Relaxed surfaces of BaPt5 (P6/mmm)

Miller indices refer to the conventional cell with roughly a = 5.5 Å, c = 4.3 Å. A slab's termination, or an adsorbate's site, needn't be the most stable one. Unless it was free, the lattice is the bulk crystal's, which may come from another functional.

A (10-10) slab (4 Ba and 20 Pt atoms), relaxed in RPBE:
24
Lattice="7.1539 0 0 1.7623 6.9334 0 0 0 25.5815" pbc="T T F"
Pt 0.881 3.467 8.134
Ba 4.458 3.467 8.155
Pt 2.094 1.58 9.552
Pt 6.822 5.353 9.552
Pt 4.593 0.903 10.41
Pt 6.838 2.638 10.401
Pt 2.078 4.295 10.401
Pt 4.324 6.03 10.41
Pt 0 0 10.763
Pt 4.458 3.467 11.339
Pt 5.921 1.648 12.791
Ba 2.14 1.667 12.791
Pt 2.995 5.286 12.791
Ba 6.777 5.266 12.791
Pt 4.458 3.467 14.242
Pt 0 0 14.819
Pt 4.593 0.903 15.171
Pt 6.838 2.638 15.181
Pt 2.078 4.295 15.181
Pt 4.324 6.03 15.171
Pt 2.094 1.58 16.029
Pt 6.822 5.353 16.029
Pt 0.881 3.467 17.448
Ba 4.458 3.467 17.426

A (10-10) slab with H added as an adsorbate (4 Ba, 1 H and 20 Pt atoms), relaxed in RPBE with the first 14 atoms held:
25
Lattice="7.1539 0 0 1.7623 6.9334 0 0 0 25.5815" pbc="T T F"
Pt 0.881 3.467 6.884
Ba 4.458 3.467 6.905
Pt 2.094 1.58 8.302
Pt 6.822 5.353 8.302
Pt 4.593 0.903 9.16
Pt 6.838 2.638 9.151
Pt 2.078 4.295 9.151
Pt 4.324 6.03 9.16
Pt 0 0 9.513
Pt 4.458 3.467 10.089
Pt 5.921 1.648 11.541
Ba 2.14 1.667 11.541
Pt 2.995 5.286 11.541
Ba 6.777 5.266 11.541
Pt 4.434 3.457 13.008
Pt 8.903 6.89 13.586
Pt 4.573 0.886 13.905
Pt 6.827 2.609 13.919
Pt 4.298 6.001 13.936
Pt 2.048 4.237 13.983
Pt 2.083 1.562 14.778
Pt 6.814 5.348 14.761
Pt 7.933 3.423 16.236
Ba 4.504 3.398 16.263
H 7.204 3.084 17.643

A (10-10) slab with H added as an adsorbate (4 Ba, 1 H and 20 Pt atoms), relaxed in RPBE with the first 14 atoms held:
25
Lattice="7.1539 0 0 1.7623 6.9334 0 0 0 25.5815" pbc="T T F"
Pt 0.881 3.467 6.884
Ba 4.458 3.467 6.905
Pt 2.094 1.58 8.302
Pt 6.822 5.353 8.302
Pt 4.593 0.903 9.16
Pt 6.838 2.638 9.151
Pt 2.078 4.295 9.151
Pt 4.324 6.03 9.16
Pt 0 0 9.513
Pt 4.458 3.467 10.089
Pt 5.921 1.648 11.541
Ba 2.14 1.667 11.541
Pt 2.995 5.286 11.541
Ba 6.777 5.266 11.541
Pt 4.459 3.458 13.006
Pt 1.778 6.917 13.557
Pt 4.616 0.908 13.903
Pt 6.865 2.638 13.92
Pt 2.069 4.288 13.949
Pt 4.338 5.996 13.936
Pt 2.117 1.577 14.702
Pt 6.83 5.474 14.932
Pt 0.887 3.389 16.218
Ba 4.47 3.428 16.19
H 7.125 4.791 16.581
